Relaxed point defects in In2TiO5 (Pnma)

Each is one defect in a periodic cell, named by the atoms that it adds and removes. Nearby atoms may have rearranged, and its site needn't be the most stable one. Unless it was free, the lattice is the bulk crystal's, which may come from another functional.

Nd in place of one Ti atom (In32NdO80Ti15, charge -1), loosely relaxed in r2SCAN:
128
Lattice="7.2769 -7.0006 0 7.2769 7.0006 0 0 0 14.9539" pbc="T T T"
O 6.169 -2.644 0.038
O 13.426 0.873 0.009
O 6.169 4.39 0.04
O 6.176 0.873 0.068
O 11.448 -0.875 0.624
O 11.45 2.623 0.623
O 4.187 -0.88 0.655
O 4.185 2.626 0.658
Ti 4.439 -2.629 1.107
Ti 11.718 -2.623 1.107
Ti 4.45 0.873 1.142
Ti 11.689 0.875 1.095
In 8.046 0.874 1.217
In 7.946 -6.129 1.268
In 8 -2.64 1.254
In 8.003 4.385 1.254
O 2.704 0.871 2.069
O 10.009 -2.612 2.185
O 10.009 0.874 2.23
O 10.011 4.355 2.187
O 7.762 -4.391 2.649
O 5.443 -2.621 2.635
O 7.745 -0.868 2.612
O 12.734 0.873 2.572
O 7.743 2.613 2.612
O 5.439 4.369 2.637
O 7.762 6.135 2.647
O 5.369 0.873 2.713
In 9.804 -4.375 3.49
In 2.523 -0.884 3.496
In 9.661 -0.885 3.584
In 9.655 2.628 3.59
In 5.969 -4.357 3.819
In 13.252 -0.896 3.822
In 6.077 -0.896 3.896
In 6.078 2.642 3.896
O 9.077 -2.691 4.721
O 2.364 0.871 4.669
O 9.067 4.433 4.724
O 4.198 -1.018 4.826
O 11.339 -0.92 4.829
O 9.058 0.866 4.824
O 11.336 2.668 4.83
O 4.199 2.759 4.825
O 13.39 0.874 5.067
O 6.42 -2.677 5.222
O 6.357 0.871 5.238
O 6.415 4.423 5.222
In 4.274 0.874 6.102
Nd 8.058 -6.108 6.224
In 11.525 0.874 6.169
In 4.485 -2.644 6.287
Ti 8.165 -2.599 6.277
In 11.759 -2.609 6.277
Ti 8.158 4.354 6.282
Ti 8.007 0.871 6.365
O 7.76 -0.92 6.831
O 7.775 2.656 6.812
O 7.759 -4.136 7.088
O 7.769 5.913 7.061
O 9.875 -2.595 7.396
O 9.739 0.868 7.431
O 9.87 4.345 7.399
O 4.747 -4.451 7.534
O 4.768 -0.818 7.507
O 12.03 -0.809 7.531
O 4.773 2.579 7.51
O 2.673 0.879 7.57
O 6.826 0.877 8.116
O 6.712 -6.125 8.282
O 6.47 4.333 8.344
O 6.409 -2.585 8.38
Ti 6.467 -4.368 8.699
In 10.187 -0.868 8.729
Ti 6.412 -0.834 8.672
Ti 6.411 2.586 8.667
In 10.183 2.615 8.728
Ti 6.471 6.115 8.683
In 2.946 -0.874 8.762
In 2.945 2.627 8.763
O 8.199 -4.346 9.747
O 8.181 -0.885 9.705
O 8.183 2.629 9.705
O 8.201 6.097 9.742
O 3.185 -2.633 10.105
O 10.459 -2.619 10.106
O 10.429 0.872 10.108
O 5.473 -4.401 10.247
O 12.754 -0.862 10.234
O 5.443 -0.791 10.216
O 3.146 0.877 10.199
O 5.446 2.554 10.213
In 8.484 0.874 11.043
In 8.515 4.363 11.046
In 8.513 -2.614 11.052
In 1.212 0.873 11.052
In 4.892 -2.619 11.353
In 12.131 0.87 11.378
In 4.89 4.37 11.357
In 4.827 0.878 11.459
O 6.816 -6.128 12.325
O 9.116 -4.362 12.277
O 6.82 -2.618 12.323
O 1.84 -0.892 12.276
O 9.134 -0.869 12.253
O 9.132 2.617 12.253
O 6.822 4.367 12.323
O 6.812 0.875 12.352
O 11.828 -0.874 12.749
O 4.56 -0.916 12.754
O 11.827 2.622 12.751
O 4.562 2.665 12.754
In 6.565 -4.379 13.671
In 6.552 -0.881 13.7
In 6.557 2.629 13.7
In 6.565 6.125 13.673
Ti 2.825 -0.877 13.794
Ti 10.121 -0.884 13.78
Ti 2.824 2.625 13.795
Ti 10.123 2.628 13.778
O 3.158 0.874 14.204
O 3.082 -2.627 14.29
O 10.363 -2.627 14.288
O 10.31 0.873 14.292
O 8.392 -4.391 14.897
O 1.115 -0.864 14.896
O 8.387 -0.896 14.893
O 8.387 2.642 14.894

Nd in place of one Ti atom (In32NdO80Ti15, charge +1), loosely relaxed in r2SCAN:
128
Lattice="7.2769 -7.0006 0 7.2769 7.0006 0 0 0 14.9539" pbc="T T T"
O 13.428 0.889 0.009
O 6.175 4.404 0.029
O 6.161 -2.64 0.052
O 6.179 0.889 0.074
O 11.438 -0.86 0.609
O 11.429 2.633 0.636
O 4.212 -0.875 0.654
O 4.173 2.637 0.679
Ti 4.437 -2.617 1.124
Ti 11.743 -2.606 1.092
Ti 4.448 0.874 1.142
Ti 11.706 0.883 1.094
In 8.004 -2.622 1.227
In 8.052 0.876 1.199
In 8.024 4.406 1.229
In 7.958 -6.125 1.251
O 2.703 0.862 2.079
O 2.724 -2.615 2.221
O 10.009 -2.59 2.156
O 10.007 0.874 2.217
O 7.766 -4.374 2.604
O 7.736 -0.866 2.597
O 12.739 0.869 2.58
O 7.751 2.628 2.587
O 5.454 4.411 2.624
O 7.782 6.135 2.649
O 5.402 -2.618 2.676
O 5.354 0.867 2.727
In 9.79 -4.354 3.422
In 2.49 -0.861 3.539
In 9.679 -0.883 3.526
In 9.645 2.62 3.546
In 6.014 -4.378 3.797
In 13.293 -0.869 3.823
In 6.08 2.661 3.823
In 6.06 -0.899 3.882
O 9.058 -2.67 4.704
O 2.327 0.938 4.68
O 4.193 2.823 4.737
O 11.354 -0.897 4.797
O 9.008 0.838 4.797
O 11.342 2.549 4.759
O 9.182 4.386 4.846
O 4.184 -0.944 4.923
O 13.504 0.878 5.103
O 6.371 -2.68 5.216
O 6.339 0.89 5.225
O 6.444 4.399 5.201
In 4.284 1.026 5.968
In 4.213 -2.768 6.065
In 11.567 0.826 6.149
In 11.706 -2.577 6.205
Ti 8.116 -2.533 6.234
Nd 8.136 -5.965 6.332
Ti 8.013 0.86 6.32
Ti 8.066 4.37 6.329
O 7.702 -0.919 6.932
O 7.826 2.594 6.856
O 7.753 6.014 6.979
O 7.62 -3.971 7.197
O 9.841 -2.585 7.371
O 9.739 0.8 7.413
O 4.689 -4.478 7.488
O 12.073 -0.839 7.495
O 2.903 0.706 7.539
O 4.743 2.683 7.454
O 9.788 4.349 7.458
O 4.936 -1.489 7.727
O 6.491 0.859 8.041
O 6.624 4.328 8.202
O 6.657 -6.087 8.336
O 5.902 -2.418 8.343
Ti 6.348 -4.368 8.638
In 10.285 -0.886 8.743
Ti 6.413 2.609 8.658
In 10.119 2.585 8.705
Ti 6.488 6.091 8.652
In 2.944 -0.947 8.849
Ti 6.638 -0.741 8.814
In 2.998 2.631 8.778
O 8.189 -4.3 9.705
O 8.25 -0.89 9.716
O 8.135 2.558 9.709
O 8.18 6.097 9.726
O 3.172 -2.672 10.136
O 10.463 -2.612 10.109
O 10.444 0.881 10.098
O 5.495 -4.351 10.243
O 12.724 -0.882 10.165
O 5.5 -0.732 10.235
O 3.139 0.871 10.179
O 5.401 2.613 10.158
In 1.199 0.899 11.039
In 8.56 -2.661 11.119
In 8.558 0.9 11.148
In 8.507 4.363 11.075
In 4.886 -2.599 11.384
In 12.145 0.886 11.371
In 4.872 4.392 11.393
In 4.826 0.915 11.465
O 9.16 -0.879 12.24
O 6.81 -6.114 12.307
O 9.149 -4.396 12.273
O 6.828 -2.606 12.329
O 1.847 -0.872 12.255
O 9.143 2.653 12.265
O 6.813 4.381 12.315
O 6.82 0.89 12.351
O 4.555 -4.364 12.746
O 4.558 -0.896 12.741
O 11.841 -0.849 12.729
O 4.577 2.666 12.75
In 6.558 -4.369 13.68
In 6.533 -0.868 13.715
In 6.565 2.64 13.708
In 6.566 6.145 13.668
Ti 2.822 -0.862 13.784
Ti 10.135 -0.873 13.789
Ti 2.832 2.622 13.82
Ti 10.141 2.649 13.799
O 3.182 0.876 14.225
O 3.083 -2.603 14.303
O 10.399 -2.621 14.253
O 10.318 0.887 14.277
O 8.404 -4.378 14.877
O 8.393 -0.888 14.867
O 1.114 -0.844 14.879
O 8.399 2.654 14.889

Nd in place of one Ti atom (In32NdO80Ti15, charge +3), loosely relaxed in r2SCAN:
128
Lattice="7.2769 -7.0006 0 7.2769 7.0006 0 0 0 14.9539" pbc="T T T"
O 6.118 0.871 0.048
O 13.453 0.902 0.042
O 6.147 4.366 0.019
O 6.139 -2.572 0.058
O 11.44 -0.844 0.622
O 11.42 2.628 0.634
O 4.058 2.645 0.785
O 3.981 -0.862 0.945
Ti 4.481 -2.633 1.101
Ti 11.737 -2.591 1.077
Ti 4.476 0.895 1.14
Ti 11.743 0.894 1.089
In 7.994 -2.575 1.243
In 7.984 0.881 1.24
In 7.975 -6.072 1.317
In 7.926 4.372 1.28
O 9.944 4.251 2.123
O 10.015 -2.487 2.166
O 10.005 0.882 2.177
O 2.678 0.964 2.349
O 7.742 -4.275 2.6
O 7.715 -0.838 2.603
O 12.723 0.904 2.626
O 7.746 2.605 2.621
O 5.466 4.398 2.627
O 5.328 -2.626 2.719
O 5.416 0.885 2.697
O 7.808 6.165 2.693
In 2.622 -0.974 3.251
In 9.809 -4.167 3.436
In 9.696 -0.79 3.52
In 9.75 2.6 3.485
In 13.245 -0.867 3.787
In 6.057 2.633 3.847
In 6.077 -4.387 3.897
In 6.024 -0.876 3.873
O 9.07 -2.455 4.717
O 9.159 4.406 4.696
O 4.012 -0.777 4.822
O 9.083 0.918 4.781
O 11.384 2.626 4.843
O 4.194 2.715 4.824
O 11.364 -0.9 4.851
O 8.991 -5.284 5.025
O 6.368 -2.624 5.235
O 13.525 0.795 5.182
O 6.393 0.86 5.248
O 6.487 4.438 5.229
O 8.252 -4.573 6.075
In 4.367 -2.635 6.163
Ti 8.145 -2.635 6.218
In 11.684 -2.591 6.225
In 4.456 0.914 6.22
In 11.599 0.874 6.199
Ti 8.188 4.109 6.162
Ti 8.101 0.805 6.287
Nd 0.817 0.208 6.392
O 7.825 -0.907 6.799
O 7.743 2.563 6.874
O 9.778 4.465 7.324
O 9.804 -2.667 7.395
O 9.768 0.874 7.417
O 4.877 -0.982 7.455
O 2.739 0.773 7.535
O 4.821 2.66 7.53
O 7.33 5.272 7.485
O 4.726 -4.376 7.576
O 12.022 -0.827 7.611
O 6.907 -2.819 7.989
O 6.772 -6.084 8.127
O 6.702 0.782 8.231
O 6.573 4.464 8.42
Ti 6.526 -1.029 8.574
In 10.158 -0.898 8.743
Ti 6.466 2.492 8.678
In 10.172 2.622 8.738
Ti 6.39 -4.386 8.756
In 2.944 2.606 8.757
In 3.168 -0.888 8.868
Ti 13.601 -0.702 8.924
O 8.175 -4.412 9.702
O 8.17 -0.945 9.688
O 8.185 2.636 9.667
O 8.103 6.194 9.778
O 10.455 -2.664 10.105
O 3.138 -2.631 10.106
O 5.428 -0.98 10.067
O 10.422 0.886 10.113
O 5.426 -4.355 10.244
O 3.185 0.874 10.182
O 5.498 2.601 10.184
O 12.583 -0.816 10.338
In 8.519 -2.656 11.076
In 1.236 0.891 11.114
In 8.516 0.866 11.057
In 8.475 4.393 11.057
In 4.872 0.852 11.415
In 4.826 -2.603 11.452
In 12.02 0.922 11.536
In 4.793 4.345 11.474
O 9.15 -0.889 12.235
O 6.775 -6.102 12.326
O 9.135 -4.378 12.293
O 6.814 -2.62 12.329
O 1.821 -0.877 12.304
O 6.824 0.864 12.304
O 9.12 2.653 12.25
O 6.781 4.383 12.304
O 4.556 -0.857 12.744
O 4.546 -4.326 12.771
O 11.831 -0.878 12.796
O 4.562 2.601 12.761
In 6.572 -4.362 13.687
In 6.575 -0.869 13.659
In 6.569 2.629 13.655
In 6.571 6.148 13.679
Ti 2.776 -0.858 13.845
Ti 10.104 -0.869 13.795
Ti 2.822 2.618 13.846
Ti 10.07 2.66 13.818
O 10.38 0.899 14.2
O 3.17 -2.585 14.267
O 10.423 -2.628 14.259
O 3.176 0.869 14.317
O 8.393 -4.35 14.901
O 1.098 -0.858 14.937
O 8.387 -0.854 14.871
O 8.368 2.634 14.881

Nd in place of one Ti atom (In32NdO80Ti15, atomic moments summing to 0.9 μB), loosely relaxed in r2SCAN:
128
Lattice="7.2769 -7.0006 0 7.2769 7.0006 0 0 0 14.9539" pbc="T T T"
O 6.171 -2.649 0.04
O 13.427 0.87 0.013
O 6.168 4.386 0.048
O 6.183 0.868 0.067
O 11.438 -0.882 0.635
O 4.198 2.622 0.648
O 11.433 2.623 0.628
O 4.188 -0.881 0.655
Ti 4.452 -2.633 1.104
Ti 11.719 -2.63 1.11
Ti 4.45 0.873 1.147
Ti 11.686 0.873 1.092
In 8.04 0.871 1.224
In 7.963 -6.127 1.263
In 8.007 -2.652 1.255
In 8.003 4.389 1.254
O 2.714 0.878 2.085
O 10.01 -2.63 2.201
O 9.998 0.87 2.226
O 10.01 4.364 2.184
O 5.445 -2.629 2.638
O 7.752 -0.879 2.615
O 12.714 0.879 2.576
O 7.749 2.621 2.618
O 5.435 4.366 2.645
O 7.763 6.145 2.644
O 7.766 -4.399 2.651
O 5.381 0.877 2.714
In 9.796 -4.373 3.518
In 2.526 -0.882 3.477
In 9.661 -0.891 3.58
In 9.672 2.633 3.565
In 5.978 -4.363 3.812
In 13.243 -0.884 3.79
In 6.087 -0.904 3.883
In 6.075 2.649 3.889
O 2.351 0.863 4.693
O 9.083 4.441 4.737
O 9.069 -2.689 4.756
O 4.207 -1.02 4.806
O 11.34 -0.908 4.814
O 9.066 0.877 4.828
O 11.34 2.668 4.814
O 4.209 2.756 4.872
O 13.41 0.874 5.075
O 6.421 -2.693 5.235
O 6.365 0.876 5.239
O 6.429 4.456 5.215
In 4.293 0.835 6.058
In 11.5 0.892 6.14
Nd 8.043 -6.208 6.247
In 4.479 -2.648 6.268
Ti 8.133 -2.627 6.302
In 11.747 -2.562 6.268
Ti 8.148 4.318 6.272
Ti 8.024 0.863 6.352
O 7.798 -0.904 6.835
O 7.774 2.653 6.853
O 7.833 -4.222 7.083
O 7.803 5.833 7.191
O 9.876 -2.587 7.412
O 9.724 0.902 7.445
O 9.89 4.326 7.394
O 4.772 -4.456 7.508
O 4.764 -0.831 7.497
O 11.992 -0.74 7.518
O 2.731 0.914 7.554
O 4.722 2.576 7.588
O 6.753 0.88 8.122
O 6.167 4.274 8.079
O 6.688 -6.164 8.314
O 6.477 -2.597 8.257
Ti 6.464 -4.368 8.668
Ti 6.419 -0.858 8.663
In 10.167 -0.856 8.724
Ti 6.515 2.572 8.719
In 10.232 2.625 8.735
Ti 6.435 6.091 8.671
In 2.947 -0.891 8.763
In 2.872 2.658 8.791
O 8.168 -0.877 9.708
O 8.191 2.69 9.689
O 8.167 -4.351 9.761
O 8.163 6.049 9.751
O 3.183 -2.629 10.114
O 10.444 -2.619 10.121
O 10.425 0.88 10.109
O 5.455 -4.39 10.205
O 12.743 -0.91 10.219
O 5.443 -0.831 10.195
O 3.134 0.872 10.186
O 5.5 2.559 10.22
In 8.508 -2.616 11.074
In 1.212 0.858 11.066
In 8.501 0.863 11.071
In 8.534 4.379 11.103
In 4.88 -2.63 11.377
In 4.831 0.863 11.439
In 12.134 0.864 11.373
In 4.87 4.354 11.385
O 9.132 2.61 12.247
O 6.806 -6.137 12.316
O 9.121 -4.373 12.273
O 6.812 -2.627 12.329
O 1.853 -0.879 12.282
O 9.132 -0.878 12.26
O 6.813 0.868 12.343
O 6.816 4.365 12.338
O 4.565 -0.906 12.748
O 11.825 -0.875 12.743
O 4.56 2.642 12.742
O 11.827 2.607 12.74
In 6.559 -4.389 13.676
In 6.553 -0.885 13.705
In 6.548 2.623 13.706
In 6.557 6.121 13.684
Ti 2.834 -0.875 13.809
Ti 10.12 -0.889 13.789
Ti 2.824 2.618 13.797
Ti 10.119 2.622 13.785
O 3.153 0.873 14.226
O 3.103 -2.631 14.268
O 10.379 -2.634 14.281
O 10.326 0.868 14.288
O 8.394 -4.392 14.892
O 1.12 -0.87 14.895
O 8.392 -0.903 14.898
O 8.391 2.64 14.89

Nd in place of one Ti atom (In32NdO80Ti15, charge +2, atomic moments summing to 0.9 μB), loosely relaxed in r2SCAN:
128
Lattice="7.2769 -7.0006 0 7.2769 7.0006 0 0 0 14.9539" pbc="T T T"
O 13.445 0.87 0.043
O 6.12 4.352 0.017
O 6.129 -2.556 0.07
O 6.091 0.851 0.065
O 11.431 -0.851 0.61
O 11.481 2.613 0.632
O 4.003 2.622 0.809
Ti 4.463 -2.64 1.086
Ti 11.699 -2.608 1.065
O 3.893 -0.867 1.064
Ti 4.465 0.88 1.104
Ti 11.735 0.878 1.116
In 8.022 -2.563 1.199
In 7.993 0.884 1.231
In 7.972 -6.089 1.289
In 7.915 4.337 1.265
O 9.922 4.181 2.129
O 9.988 -2.473 2.187
O 10.004 0.904 2.202
O 2.596 0.978 2.427
O 7.704 -4.258 2.533
O 7.695 -0.827 2.609
O 12.729 0.864 2.639
O 7.685 2.586 2.619
O 5.397 4.359 2.623
O 5.281 -2.598 2.734
O 5.351 0.87 2.701
O 7.799 6.128 2.661
In 2.659 -1.015 3.201
In 9.727 -4.144 3.461
In 9.672 -0.749 3.54
In 9.663 2.624 3.552
In 6.017 -4.356 3.835
In 13.281 -0.954 3.8
In 5.944 2.583 3.844
In 5.987 -0.855 3.875
O 9.083 4.512 4.732
O 9.132 -2.385 4.777
O 11.396 -0.848 4.844
O 9.051 0.967 4.815
O 11.382 2.62 4.84
O 3.957 -0.751 4.873
O 3.99 2.574 4.889
O 8.06 -4.702 4.976
O 13.596 0.746 5.149
O 6.355 -2.563 5.249
O 6.41 0.862 5.237
O 6.335 4.238 5.157
Nd 1.225 0.321 6.138
In 4.326 -2.653 6.183
In 11.606 -2.621 6.196
In 11.681 0.861 6.234
Ti 8.073 4.201 6.211
Ti 8.07 -2.501 6.255
O 8.216 -4.452 6.369
In 4.673 0.885 6.421
Ti 8.107 0.91 6.362
O 7.85 -0.829 6.862
O 7.693 2.613 6.972
O 7.393 5.66 6.971
O 9.774 -2.648 7.424
O 9.806 0.878 7.405
O 9.77 4.368 7.371
O 4.78 -4.422 7.546
O 4.843 -1.065 7.513
O 12.043 -0.888 7.572
O 2.872 0.828 7.558
O 4.856 2.771 7.568
O 6.946 -6.096 8.033
O 6.909 -2.776 8.01
O 6.553 0.784 8.148
Ti 6.536 -0.987 8.638
Ti 6.484 -4.439 8.675
In 10.204 2.595 8.735
Ti 6.48 6.153 8.694
In 10.211 -0.891 8.752
In 3.023 2.624 8.815
Ti 6.461 2.579 8.78
In 3.125 -0.921 8.889
O 6.673 4.356 9.012
O 8.243 -4.386 9.689
O 8.193 -0.929 9.698
O 1.019 -0.79 9.664
O 8.226 2.454 9.706
O 3.16 -2.7 10.116
O 10.496 -2.62 10.116
O 5.455 -0.987 10.129
O 10.461 0.854 10.109
O 5.519 -4.381 10.189
O 12.764 -0.716 10.217
O 3.198 0.851 10.204
O 5.414 2.466 10.257
In 8.422 4.365 10.914
In 8.537 -2.669 11.069
In 8.552 0.835 11.09
In 1.237 0.867 11.054
In 4.926 4.384 11.328
In 4.86 -2.654 11.421
In 12.131 0.901 11.425
In 4.859 0.81 11.467
O 6.83 -6.117 12.338
O 9.163 -4.398 12.266
O 6.832 -2.652 12.338
O 1.82 -0.922 12.264
O 9.142 -0.917 12.252
O 6.841 0.845 12.345
O 9.118 2.664 12.253
O 6.818 4.377 12.285
O 4.56 -4.37 12.742
O 11.845 -0.893 12.739
O 4.562 -0.907 12.763
O 4.577 2.633 12.788
In 6.601 -0.889 13.645
In 6.577 2.627 13.636
In 6.568 -4.388 13.693
In 6.567 6.131 13.667
Ti 2.754 -0.89 13.791
Ti 10.157 -0.877 13.772
Ti 2.854 2.603 13.799
Ti 10.087 2.649 13.778
O 10.354 0.895 14.211
O 3.181 -2.598 14.297
O 10.375 -2.637 14.292
O 3.177 0.834 14.296
O 8.389 -4.371 14.872
O 1.091 -0.889 14.914
O 8.391 -0.841 14.869
O 8.361 2.624 14.868
